Relaxed structures from a DFT study of these cases:
- a 2-atom Rh cluster on fluorinated α-Al2O3(0001), with 15.3 bridging F per nm²
- a single Rh adatom on fluorinated α-Al2O3(0001), with 15.3 bridging F per nm²
- a 3-atom Rh cluster on fluorinated α-Al2O3(0001), with 15.3 bridging F per nm²
- a 4-atom Rh cluster on fluorinated α-Al2O3(0001), with 15.3 bridging F per nm²
- a 5-atom Rh cluster on fluorinated α-Al2O3(0001), with 15.3 bridging F per nm²
- a 6-atom Rh cluster on fluorinated α-Al2O3(0001), with 15.3 bridging F per nm²

They can include metastable forms and reference structures, such as a clean host or a free molecule. Learned potentials proposed many of the starting structures, and made any amorphous part.

A slab (Al42F42O42Rh, net moment 3 μB), relaxed in r2SCAN+rVV10 with the first 28 atoms held:
127
Lattice="12.5758 0 0 -6.2879 10.891 0 0 0 24.8" pbc="T T F"
F 10.911 0.64 2
F 1.388 1.123 2
F 3.873 1.349 2
F 6.419 2.195 2
F 9.472 2.679 2
F -0.618 2.905 2
F 1.928 3.751 2
F 4.981 4.235 2
F 7.466 4.461 2
F -2.564 5.307 2
F 0.489 5.791 2
F 2.975 6.017 2
F 5.521 6.863 2
F -4.002 7.347 2
F -1.516 7.573 2
F 1.03 8.419 2
F 4.082 8.903 2
F 6.568 9.129 2
F -3.462 9.975 2
F -0.409 10.458 2
F 2.077 10.684 2
Al 5.39 1.037 2.824
Al 0.899 2.593 2.824
Al 8.984 4.149 2.824
Al 4.492 5.705 2.824
Al 0.001 7.261 2.824
Al -4.49 8.817 2.824
Al 3.594 10.373 2.824
Al 2.696 0.519 3.15
Al 10.78 2.075 3.149
Al 6.289 3.631 3.149
Al 1.797 5.186 3.149
Al -2.694 6.742 3.149
Al 5.391 8.298 3.149
Al 0.899 9.854 3.15
O 4.281 0.075 4.063
O 6.779 0.558 4.063
O 9.603 0.924 4.063
O -0.21 1.631 4.064
O 2.287 2.113 4.063
O 5.112 2.479 4.063
O 7.874 3.187 4.063
O 10.372 3.669 4.063
O 0.621 4.035 4.063
O 3.382 4.743 4.063
O 5.88 5.225 4.063
O 8.706 5.591 4.064
O -1.109 6.299 4.063
O 1.389 6.781 4.063
O 4.214 7.147 4.064
O 6.976 7.855 4.064
O -3.102 8.337 4.064
O -0.278 8.703 4.063
O 2.484 9.41 4.063
O 4.982 9.892 4.064
O -4.769 10.259 4.064
Al 0.001 0 4.88
Al 8.085 1.556 4.88
Al 3.594 3.112 4.88
Al -0.897 4.668 4.88
Al 7.187 6.223 4.881
Al 2.695 7.779 4.881
Al -1.796 9.335 4.881
Al 5.391 1.038 5.423
Al 0.899 2.594 5.423
Al 8.983 4.149 5.423
Al 4.492 5.705 5.423
Al 0.001 7.261 5.424
Al -4.491 8.817 5.423
Al 3.593 10.373 5.423
O 8.363 0.114 6.241
O 11.188 0.481 6.241
O 1.111 0.961 6.242
O 3.873 1.67 6.241
O 6.697 2.036 6.241
O 9.196 2.518 6.241
O -0.62 3.225 6.241
O 2.206 3.593 6.241
O 4.705 4.074 6.241
O 7.465 4.781 6.241
O -2.286 5.147 6.241
O 0.213 5.63 6.241
O 2.974 6.337 6.241
O 5.8 6.705 6.242
O 8.297 7.186 6.243
O -1.518 7.893 6.242
O 1.307 8.261 6.241
O 3.806 8.742 6.241
O 6.567 9.448 6.243
O -3.184 9.815 6.244
O -0.685 10.298 6.241
Al 2.697 0.521 7.159
Al 10.78 2.076 7.162
Al 6.288 3.629 7.162
Al 1.798 5.187 7.163
Al -2.693 6.74 7.159
Al 5.388 8.299 7.16
Al 0.9 9.854 7.163
Al -0.002 0.002 7.474
Al 8.086 1.556 7.476
Al 3.593 3.113 7.476
Al -0.897 4.667 7.476
Al 7.187 6.22 7.475
Al 2.695 7.78 7.476
Al -1.793 9.337 7.475
F 7.056 0.401 8.308
F 9.601 1.243 8.308
F -0.486 1.47 8.309
F 2.566 1.955 8.308
F 5.109 2.797 8.308
F 7.599 3.025 8.308
F -1.928 3.513 8.308
F 0.618 4.355 8.309
F 3.108 4.582 8.308
F 6.158 5.067 8.309
F 8.703 5.912 8.309
F -1.384 6.137 8.307
F 1.667 6.624 8.309
F 4.212 7.466 8.308
F 6.698 7.69 8.31
F -2.822 8.179 8.31
F -0.279 9.023 8.309
F 2.21 9.248 8.309
F 5.261 9.735 8.309
F -4.772 10.581 8.31
F -2.284 10.804 8.309
Rh -4.486 8.846 10.8

A slab (Al42F42O42Rh, net moment 3 μB), relaxed in r2SCAN+rVV10 with the first 28 atoms held:
127
Lattice="12.5758 0 0 -6.2879 10.891 0 0 0 24.8" pbc="T T F"
F 10.911 0.64 2
F 1.388 1.123 2
F 3.873 1.349 2
F 6.419 2.195 2
F 9.472 2.679 2
F -0.618 2.905 2
F 1.928 3.751 2
F 4.981 4.235 2
F 7.466 4.461 2
F -2.564 5.307 2
F 0.489 5.791 2
F 2.975 6.017 2
F 5.521 6.863 2
F -4.002 7.347 2
F -1.516 7.573 2
F 1.03 8.419 2
F 4.082 8.903 2
F 6.568 9.129 2
F -3.462 9.975 2
F -0.409 10.458 2
F 2.077 10.684 2
Al 5.39 1.037 2.824
Al 0.899 2.593 2.824
Al 8.984 4.149 2.824
Al 4.492 5.705 2.824
Al 0.001 7.261 2.824
Al -4.49 8.817 2.824
Al 3.594 10.373 2.824
Al 2.696 0.519 3.152
Al 10.78 2.075 3.152
Al 6.289 3.63 3.152
Al 1.797 5.186 3.152
Al -2.694 6.742 3.152
Al 5.39 8.298 3.152
Al 0.899 9.854 3.152
O 4.28 0.076 4.066
O 6.778 0.556 4.066
O 9.605 0.924 4.066
O -0.211 1.632 4.066
O 2.287 2.112 4.066
O 5.113 2.48 4.066
O 7.873 3.188 4.065
O 10.372 3.668 4.066
O 0.622 4.035 4.066
O 3.381 4.744 4.066
O 5.88 5.224 4.066
O 8.707 5.591 4.066
O -1.11 6.3 4.066
O 1.388 6.779 4.066
O 4.215 7.147 4.065
O 6.975 7.856 4.065
O -3.103 8.335 4.065
O -0.276 8.703 4.066
O 2.483 9.412 4.066
O 4.982 9.892 4.066
O -4.768 10.259 4.066
Al 0.001 0 4.88
Al 8.085 1.556 4.881
Al 3.594 3.112 4.88
Al -0.898 4.668 4.88
Al 7.187 6.223 4.881
Al 2.696 7.78 4.881
Al -1.795 9.335 4.881
Al 5.391 1.037 5.426
Al 0.899 2.593 5.425
Al 8.983 4.15 5.425
Al 4.493 5.705 5.425
Al 0.001 7.261 5.426
Al -4.491 8.816 5.425
Al 3.594 10.372 5.426
O 8.362 0.113 6.241
O 11.189 0.483 6.242
O 1.113 0.961 6.242
O 3.869 1.669 6.242
O 6.697 2.038 6.241
O 9.197 2.517 6.241
O -0.621 3.224 6.243
O 2.206 3.594 6.243
O 4.706 4.073 6.241
O 7.463 4.78 6.241
O -2.286 5.15 6.241
O 0.214 5.628 6.242
O 2.973 6.337 6.24
O 5.799 6.706 6.241
O 8.299 7.184 6.241
O -1.519 7.892 6.241
O 1.308 8.262 6.241
O 3.807 8.74 6.241
O 6.565 9.447 6.241
O -3.183 9.816 6.24
O -0.684 10.296 6.241
Al 2.697 0.515 7.159
Al 10.777 2.075 7.16
Al 6.29 3.631 7.163
Al 1.8 5.189 7.159
Al -2.695 6.743 7.163
Al 5.39 8.297 7.163
Al 0.899 9.854 7.164
Al 8.085 1.556 7.478
Al 3.598 3.114 7.476
Al -0.901 4.669 7.476
Al 7.187 6.224 7.477
Al 2.696 7.78 7.477
Al -1.795 9.335 7.478
Al -6.287 10.887 7.476
F 7.056 0.401 8.31
F 9.601 1.242 8.308
F -0.486 1.467 8.312
F 2.566 1.957 8.312
F 5.11 2.798 8.31
F 7.601 3.025 8.309
F -1.926 3.512 8.31
F 0.617 4.356 8.311
F 3.107 4.582 8.309
F 6.158 5.069 8.309
F 8.702 5.91 8.309
F -1.383 6.137 8.31
F 1.666 6.624 8.308
F 4.21 7.464 8.309
F 6.702 7.693 8.309
F -2.826 8.181 8.309
F -0.28 9.021 8.31
F 2.21 9.249 8.31
F 5.259 9.735 8.309
F -4.771 10.578 8.309
F -2.282 10.805 8.308
Rh 0.931 2.63 10.747

A slab (Al42F42O42Rh, net moment 3 μB), relaxed in r2SCAN+rVV10 with the first 28 atoms held:
127
Lattice="12.5758 0 0 -6.2879 10.891 0 0 0 24.8" pbc="T T F"
F 10.911 0.64 2
F 1.388 1.123 2
F 3.873 1.349 2
F 6.419 2.195 2
F 9.472 2.679 2
F -0.618 2.905 2
F 1.928 3.751 2
F 4.981 4.235 2
F 7.466 4.461 2
F -2.564 5.307 2
F 0.489 5.791 2
F 2.975 6.017 2
F 5.521 6.863 2
F -4.002 7.347 2
F -1.516 7.573 2
F 1.03 8.419 2
F 4.082 8.903 2
F 6.568 9.129 2
F -3.462 9.975 2
F -0.409 10.458 2
F 2.077 10.684 2
Al 5.39 1.037 2.824
Al 0.899 2.593 2.824
Al 8.984 4.149 2.824
Al 4.492 5.705 2.824
Al 0.001 7.261 2.824
Al -4.49 8.817 2.824
Al 3.594 10.373 2.824
Al 2.696 0.519 3.153
Al 10.78 2.075 3.152
Al 6.289 3.63 3.152
Al 1.797 5.186 3.152
Al -2.694 6.742 3.152
Al 5.39 8.298 3.152
Al 0.899 9.854 3.153
O 4.28 0.076 4.066
O 6.778 0.556 4.066
O 9.605 0.924 4.066
O -0.212 1.632 4.066
O 2.286 2.112 4.066
O 5.113 2.48 4.066
O 7.873 3.188 4.066
O 10.372 3.668 4.066
O 0.623 4.035 4.066
O 3.381 4.744 4.066
O 5.88 5.224 4.066
O 8.707 5.591 4.066
O -1.11 6.3 4.066
O 1.388 6.779 4.066
O 4.215 7.147 4.066
O 6.975 7.856 4.065
O -3.103 8.336 4.066
O -0.276 8.703 4.066
O 2.483 9.412 4.066
O 4.981 9.891 4.065
O -4.768 10.259 4.066
Al 0 0 4.88
Al 8.085 1.556 4.882
Al 3.594 3.112 4.88
Al -0.897 4.668 4.88
Al 7.187 6.224 4.881
Al 2.696 7.779 4.882
Al -1.796 9.335 4.882
Al 5.391 1.038 5.426
Al 0.899 2.593 5.426
Al 8.983 4.15 5.425
Al 4.493 5.705 5.425
Al 0.001 7.261 5.426
Al -4.491 8.816 5.425
Al 3.594 10.372 5.426
O 8.362 0.113 6.241
O 11.189 0.483 6.241
O 1.113 0.962 6.243
O 3.87 1.669 6.242
O 6.697 2.038 6.241
O 9.197 2.518 6.241
O -0.62 3.224 6.243
O 2.205 3.594 6.243
O 4.707 4.073 6.241
O 7.463 4.781 6.241
O -2.286 5.15 6.241
O 0.214 5.628 6.241
O 2.972 6.336 6.241
O 5.799 6.706 6.241
O 8.299 7.185 6.241
O -1.52 7.892 6.241
O 1.308 8.262 6.241
O 3.808 8.74 6.241
O 6.565 9.447 6.24
O -3.184 9.818 6.241
O -0.684 10.296 6.241
Al 2.696 0.516 7.16
Al 10.778 2.075 7.16
Al 6.29 3.631 7.164
Al 1.799 5.188 7.161
Al -2.695 6.743 7.163
Al 5.39 8.297 7.163
Al 0.899 9.854 7.164
Al 8.085 1.556 7.478
Al 3.597 3.114 7.475
Al -0.9 4.67 7.475
Al 7.187 6.224 7.477
Al 2.696 7.78 7.478
Al -1.796 9.335 7.478
Al 6.289 10.887 7.474
F 7.056 0.401 8.31
F 9.601 1.242 8.309
F -0.484 1.467 8.311
F 2.567 1.957 8.312
F 5.11 2.797 8.309
F 7.601 3.026 8.309
F -1.926 3.512 8.31
F 0.616 4.356 8.311
F 3.108 4.581 8.309
F 6.157 5.069 8.309
F 8.702 5.909 8.309
F -1.383 6.138 8.309
F 1.666 6.624 8.309
F 4.211 7.464 8.309
F 6.702 7.693 8.309
F -2.827 8.181 8.309
F -0.281 9.021 8.31
F 2.211 9.249 8.31
F 5.258 9.736 8.309
F -4.772 10.578 8.309
F -2.282 10.805 8.309
Rh 0.932 2.501 10.825

A slab (Al42F42O42Rh, net moment 3 μB), relaxed in PBEsol with the first 28 atoms held:
127
Lattice="12.5758 0 0 -6.2879 10.891 0 0 0 24.8" pbc="T T F"
F 10.911 0.64 2
F 1.388 1.123 2
F 3.873 1.349 2
F 6.419 2.195 2
F 9.472 2.679 2
F -0.618 2.905 2
F 1.928 3.751 2
F 4.981 4.235 2
F 7.466 4.461 2
F -2.564 5.307 2
F 0.489 5.791 2
F 2.975 6.017 2
F 5.521 6.863 2
F -4.002 7.347 2
F -1.516 7.573 2
F 1.03 8.419 2
F 4.082 8.903 2
F 6.568 9.129 2
F -3.462 9.975 2
F -0.409 10.458 2
F 2.077 10.684 2
Al 5.39 1.037 2.824
Al 0.899 2.593 2.824
Al 8.984 4.149 2.824
Al 4.492 5.705 2.824
Al 0.001 7.261 2.824
Al -4.49 8.817 2.824
Al 3.594 10.373 2.824
Al 2.696 0.519 3.168
Al 10.78 2.075 3.168
Al 6.289 3.63 3.168
Al 1.797 5.186 3.167
Al -2.694 6.742 3.168
Al 5.391 8.298 3.167
Al 0.899 9.854 3.168
O 4.28 0.077 4.08
O 6.777 0.556 4.079
O 9.606 0.923 4.079
O -0.211 1.633 4.08
O 2.285 2.112 4.08
O 5.114 2.479 4.08
O 7.874 3.189 4.079
O 10.371 3.668 4.079
O 0.623 4.035 4.08
O 3.382 4.745 4.079
O 5.878 5.224 4.079
O 8.707 5.59 4.079
O -1.109 6.301 4.079
O 1.387 6.779 4.079
O 4.216 7.146 4.079
O 6.975 7.857 4.079
O -3.104 8.335 4.079
O -0.276 8.702 4.079
O 2.484 9.413 4.079
O 4.98 9.892 4.079
O -4.767 10.258 4.079
Al 0.001 0 4.904
Al 8.085 1.556 4.904
Al 3.594 3.112 4.904
Al -0.897 4.668 4.904
Al 7.187 6.223 4.904
Al 2.696 7.78 4.904
Al -1.796 9.335 4.904
Al 5.391 1.037 5.44
Al 0.899 2.593 5.44
Al 8.983 4.149 5.439
Al 4.493 5.705 5.439
Al 0.001 7.261 5.44
Al -4.491 8.816 5.439
Al 3.594 10.373 5.44
O 8.36 0.113 6.264
O 11.19 0.484 6.265
O 1.113 0.96 6.266
O 3.868 1.669 6.265
O 6.698 2.039 6.264
O 9.197 2.515 6.263
O -0.622 3.225 6.266
O 2.207 3.595 6.266
O 4.706 4.071 6.264
O 7.462 4.781 6.264
O -2.284 5.152 6.264
O 0.215 5.626 6.265
O 2.971 6.337 6.263
O 5.8 6.707 6.264
O 8.299 7.183 6.264
O -1.521 7.892 6.264
O 1.309 8.263 6.264
O 3.808 8.739 6.264
O 6.563 9.448 6.264
O -3.182 9.818 6.263
O -0.683 10.294 6.264
Al 2.697 0.516 7.189
Al 10.777 2.075 7.189
Al 6.29 3.631 7.191
Al 1.799 5.189 7.189
Al -2.695 6.743 7.191
Al 5.39 8.297 7.191
Al 0.899 9.854 7.191
Al 8.085 1.556 7.507
Al 3.597 3.114 7.507
Al -0.901 4.669 7.507
Al 7.187 6.224 7.507
Al 2.696 7.78 7.507
Al -1.795 9.335 7.507
Al -6.287 10.888 7.507
F 7.053 0.4 8.35
F 9.602 1.239 8.348
F 5.113 2.796 8.349
F 7.602 3.028 8.349
F -1.931 3.511 8.35
F 3.109 4.585 8.35
F 6.155 5.068 8.35
F 8.704 5.908 8.349
F -1.383 6.141 8.349
F 1.663 6.625 8.348
F 4.212 7.462 8.349
F 6.702 7.695 8.35
F -2.829 8.181 8.349
F -0.278 9.019 8.35
F 2.211 9.252 8.35
F 5.256 9.734 8.35
F -4.769 10.574 8.35
F -2.28 10.807 8.348
F -0.484 1.47 8.353
F 2.563 1.957 8.354
F 0.619 4.352 8.354
Rh 0.939 2.627 11.066

A slab (Al42F42O42Rh, net moment 3 μB), relaxed in rev-vdW-DF2 with the first 28 atoms held:
127
Lattice="12.5758 0 0 -6.2879 10.891 0 0 0 24.8" pbc="T T F"
F 10.911 0.64 2
F 1.388 1.123 2
F 3.873 1.349 2
F 6.419 2.195 2
F 9.472 2.679 2
F -0.618 2.905 2
F 1.928 3.751 2
F 4.981 4.235 2
F 7.466 4.461 2
F -2.564 5.307 2
F 0.489 5.791 2
F 2.975 6.017 2
F 5.521 6.863 2
F -4.002 7.347 2
F -1.516 7.573 2
F 1.03 8.419 2
F 4.082 8.903 2
F 6.568 9.129 2
F -3.462 9.975 2
F -0.409 10.458 2
F 2.077 10.684 2
Al 5.39 1.037 2.824
Al 0.899 2.593 2.824
Al 8.984 4.149 2.824
Al 4.492 5.705 2.824
Al 0.001 7.261 2.824
Al -4.49 8.817 2.824
Al 3.594 10.373 2.824
Al 2.696 0.519 3.177
Al 10.78 2.075 3.177
Al 6.289 3.63 3.176
Al 1.797 5.186 3.176
Al -2.694 6.742 3.176
Al 5.391 8.298 3.176
Al 0.899 9.854 3.177
O 4.28 0.076 4.089
O 6.778 0.556 4.09
O 9.605 0.924 4.089
O -0.212 1.632 4.09
O 2.287 2.112 4.09
O 5.114 2.48 4.09
O 7.873 3.188 4.089
O 10.372 3.668 4.089
O 0.622 4.036 4.09
O 3.381 4.743 4.089
O 5.88 5.223 4.09
O 8.706 5.592 4.089
O -1.11 6.3 4.09
O 1.389 6.779 4.089
O 4.215 7.148 4.089
O 6.974 7.856 4.09
O -3.103 8.335 4.089
O -0.276 8.703 4.09
O 2.483 9.411 4.09
O 4.981 9.891 4.09
O -4.768 10.259 4.09
Al 0.001 0 4.918
Al 8.085 1.556 4.918
Al 3.594 3.112 4.918
Al -0.897 4.668 4.918
Al 7.187 6.224 4.918
Al 2.696 7.779 4.918
Al -1.796 9.335 4.918
Al 5.391 1.037 5.457
Al 0.899 2.593 5.458
Al 8.983 4.149 5.457
Al 4.492 5.705 5.457
Al 0.001 7.261 5.458
Al -4.491 8.816 5.457
Al 3.594 10.373 5.457
O 8.359 0.112 6.285
O 11.189 0.484 6.286
O 1.115 0.959 6.285
O 3.868 1.668 6.286
O 6.698 2.041 6.285
O 9.198 2.516 6.285
O -0.625 3.224 6.285
O 2.207 3.597 6.286
O 4.707 4.072 6.286
O 7.462 4.78 6.285
O -2.285 5.152 6.286
O 0.216 5.627 6.286
O 2.97 6.335 6.285
O 5.799 6.708 6.285
O 8.3 7.183 6.285
O -1.521 7.891 6.285
O 1.308 8.265 6.286
O 3.809 8.739 6.286
O 6.564 9.447 6.286
O -3.183 9.82 6.285
O -0.682 10.294 6.285
Al 2.696 0.517 7.214
Al 10.778 2.075 7.214
Al 6.29 3.631 7.215
Al 1.798 5.187 7.215
Al -2.695 6.743 7.215
Al 5.39 8.297 7.215
Al 0.899 9.854 7.217
Al 8.084 1.556 7.537
Al 3.597 3.114 7.537
Al -0.9 4.669 7.537
Al 7.187 6.224 7.537
Al 2.696 7.78 7.538
Al -1.795 9.335 7.537
Al -6.286 10.889 7.537
F 7.041 0.405 8.38
F 9.603 1.226 8.377
F -0.478 1.476 8.383
F 2.556 1.96 8.383
F 5.116 2.783 8.376
F 7.611 3.035 8.378
F -1.951 3.519 8.374
F 0.619 4.344 8.384
F 3.127 4.598 8.374
F 6.144 5.072 8.379
F 8.706 5.896 8.379
F -1.374 6.149 8.377
F 1.652 6.629 8.379
F 4.214 7.452 8.379
F 6.711 7.702 8.38
F -2.839 8.184 8.379
F -0.277 9.007 8.379
F 2.221 9.259 8.379
F 5.245 9.739 8.378
F -4.766 10.553 8.374
F -2.269 10.815 8.378
Rh 0.926 2.625 11.209

A slab (Al42F42O42Rh2, net moment 4 μB), relaxed in r2SCAN+rVV10 with the first 28 atoms held:
128
Lattice="12.5758 0 0 -6.2879 10.891 0 0 0 24.8" pbc="T T F"
F 10.911 0.64 2
F 1.388 1.123 2
F 3.873 1.349 2
F 6.419 2.195 2
F 9.472 2.679 2
F -0.618 2.905 2
F 1.928 3.751 2
F 4.981 4.235 2
F 7.466 4.461 2
F -2.564 5.307 2
F 0.489 5.791 2
F 2.975 6.017 2
F 5.521 6.863 2
F -4.002 7.347 2
F -1.516 7.573 2
F 1.03 8.419 2
F 4.082 8.903 2
F 6.568 9.129 2
F -3.462 9.975 2
F -0.409 10.458 2
F 2.077 10.684 2
Al 5.39 1.037 2.824
Al 0.899 2.593 2.824
Al 8.984 4.149 2.824
Al 4.492 5.705 2.824
Al 0.001 7.261 2.824
Al -4.49 8.817 2.824
Al 3.594 10.373 2.824
Al 10.78 2.075 3.15
Al 6.289 3.63 3.15
Al 1.797 5.186 3.15
Al 5.391 8.298 3.149
Al 0.899 9.854 3.15
Al 2.696 0.519 3.15
Al -2.694 6.742 3.15
O 4.28 0.076 4.065
O 6.778 0.556 4.065
O 9.605 0.924 4.066
O -0.211 1.632 4.065
O 2.286 2.112 4.065
O 5.114 2.479 4.065
O 7.874 3.188 4.066
O 10.371 3.668 4.066
O 0.622 4.035 4.065
O 3.382 4.744 4.065
O 5.88 5.224 4.065
O 8.707 5.591 4.065
O -1.109 6.3 4.065
O 1.388 6.78 4.066
O 4.215 7.147 4.065
O 6.975 7.856 4.067
O -3.103 8.336 4.066
O -0.275 8.703 4.066
O 2.484 9.412 4.065
O 4.982 9.892 4.065
O -4.768 10.258 4.066
Al 0.001 0.002 4.878
Al 8.084 1.556 4.881
Al 3.594 3.112 4.882
Al -0.897 4.668 4.882
Al 7.188 6.222 4.881
Al 2.695 7.779 4.879
Al -1.796 9.335 4.882
Al 5.39 1.038 5.425
Al 0.901 2.595 5.424
Al 8.984 4.149 5.426
Al 4.492 5.703 5.424
Al 0.001 7.26 5.426
Al -4.49 8.817 5.426
Al 3.594 10.374 5.422
O 8.363 0.113 6.241
O 11.19 0.483 6.241
O 1.114 0.961 6.24
O 3.871 1.668 6.241
O 6.698 2.038 6.241
O 9.197 2.516 6.244
O -0.62 3.225 6.24
O 2.207 3.594 6.241
O 4.706 4.072 6.241
O 7.464 4.781 6.241
O -2.285 5.15 6.242
O 0.214 5.628 6.241
O 2.972 6.336 6.241
O 5.799 6.704 6.239
O 8.298 7.185 6.242
O -1.519 7.892 6.242
O 1.309 8.262 6.243
O 3.808 8.741 6.24
O 6.563 9.449 6.245
O -3.183 9.817 6.242
O -0.684 10.297 6.24
Al 2.7 0.518 7.167
Al 10.783 2.078 7.16
Al 6.289 3.632 7.167
Al 1.797 5.184 7.167
Al -2.694 6.742 7.167
Al 5.39 8.291 7.152
Al 0.897 9.856 7.161
Al 0.009 0.007 7.471
Al 8.082 1.558 7.477
Al 3.595 3.112 7.478
Al -0.898 4.668 7.479
Al 7.187 6.226 7.479
Al 2.694 7.773 7.473
Al -1.794 9.334 7.479
F 7.058 0.399 8.311
F 9.603 1.227 8.309
F -0.485 1.469 8.31
F 2.564 1.956 8.31
F 5.11 2.797 8.31
F 7.603 3.027 8.31
F -1.931 3.51 8.308
F 0.617 4.351 8.311
F 3.11 4.582 8.31
F 6.155 5.072 8.31
F 8.702 5.911 8.312
F -1.382 6.137 8.311
F 1.663 6.625 8.31
F 4.211 7.473 8.311
F 6.698 7.701 8.305
F -2.824 8.181 8.312
F -0.274 9.018 8.307
F 2.225 9.255 8.307
F 5.242 9.748 8.309
F -4.772 10.574 8.309
F -2.278 10.805 8.311
Rh 3.805 10.23 10.504
Rh 3.729 10.341 12.692

A slab (Al42F42O42Rh2, net moment 4 μB), relaxed in r2SCAN+rVV10 with the first 28 atoms held:
128
Lattice="12.5758 0 0 -6.2879 10.891 0 0 0 24.8" pbc="T T F"
F 10.911 0.64 2
F 1.388 1.123 2
F 3.873 1.349 2
F 6.419 2.195 2
F 9.472 2.679 2
F -0.618 2.905 2
F 1.928 3.751 2
F 4.981 4.235 2
F 7.466 4.461 2
F -2.564 5.307 2
F 0.489 5.791 2
F 2.975 6.017 2
F 5.521 6.863 2
F -4.002 7.347 2
F -1.516 7.573 2
F 1.03 8.419 2
F 4.082 8.903 2
F 6.568 9.129 2
F -3.462 9.975 2
F -0.409 10.458 2
F 2.077 10.684 2
Al 5.39 1.037 2.824
Al 0.899 2.593 2.824
Al 8.984 4.149 2.824
Al 4.492 5.705 2.824
Al 0.001 7.261 2.824
Al -4.49 8.817 2.824
Al 3.594 10.373 2.824
Al 2.695 0.519 3.152
Al 10.78 2.075 3.152
Al 6.289 3.631 3.151
Al 1.797 5.186 3.152
Al -2.694 6.742 3.152
Al 5.391 8.298 3.152
Al 0.899 9.853 3.152
O 4.28 0.076 4.066
O 6.778 0.556 4.065
O 9.604 0.924 4.066
O -0.212 1.632 4.065
O 2.287 2.112 4.065
O 5.113 2.48 4.065
O 7.873 3.188 4.065
O 10.371 3.668 4.066
O 0.622 4.035 4.066
O 3.382 4.743 4.066
O 5.88 5.223 4.067
O 8.706 5.592 4.065
O -1.11 6.3 4.066
O 1.389 6.779 4.065
O 4.215 7.147 4.066
O 6.975 7.856 4.066
O -3.103 8.336 4.066
O -0.276 8.703 4.065
O 2.483 9.412 4.066
O 4.981 9.892 4.066
O -4.767 10.259 4.066
Al 0 0.001 4.882
Al 8.085 1.556 4.878
Al 3.593 3.111 4.88
Al -0.897 4.668 4.883
Al 7.187 6.224 4.882
Al 2.696 7.779 4.882
Al -1.795 9.335 4.882
Al 5.39 1.037 5.423
Al 0.897 2.595 5.424
Al 8.986 4.15 5.424
Al 4.492 5.705 5.427
Al 0 7.259 5.426
Al -4.491 8.816 5.427
Al 3.594 10.372 5.427
O 8.36 0.114 6.244
O 11.188 0.482 6.242
O 1.111 0.961 6.237
O 3.87 1.67 6.24
O 6.697 2.039 6.24
O 9.198 2.517 6.241
O -0.621 3.225 6.241
O 2.205 3.595 6.24
O 4.706 4.071 6.247
O 7.465 4.78 6.24
O -2.285 5.15 6.241
O 0.214 5.628 6.241
O 2.972 6.337 6.242
O 5.799 6.704 6.243
O 8.298 7.184 6.242
O -1.52 7.892 6.241
O 1.308 8.261 6.24
O 3.807 8.74 6.242
O 6.565 9.447 6.242
O -3.183 9.819 6.244
O -0.684 10.297 6.241
Al 2.689 0.521 7.153
Al 10.783 2.074 7.165
Al 6.294 3.633 7.152
Al 1.796 5.189 7.165
Al -2.696 6.741 7.166
Al 5.39 8.298 7.165
Al 0.898 9.85 7.158
Al 8.092 1.558 7.472
Al 3.586 3.114 7.476
Al -0.897 4.668 7.479
Al 7.186 6.223 7.48
Al 2.696 7.782 7.48
Al -1.795 9.328 7.479
Al -6.286 10.889 7.481
F 7.044 0.412 8.31
F 9.601 1.241 8.31
F -0.483 1.469 8.31
F 2.561 1.955 8.303
F 5.109 2.779 8.311
F 7.593 3.02 8.312
F -1.928 3.512 8.309
F 0.618 4.354 8.309
F 3.11 4.582 8.31
F 6.155 5.061 8.306
F 8.701 5.906 8.309
F -1.384 6.137 8.309
F 1.665 6.627 8.31
F 4.21 7.466 8.31
F 6.7 7.691 8.312
F -2.828 8.18 8.309
F -0.278 9.023 8.307
F 2.208 9.255 8.305
F 5.26 9.735 8.311
F -4.767 10.575 8.304
F -2.268 10.815 8.303
Rh 5.269 1.067 10.479
Rh 4.619 0.509 12.511
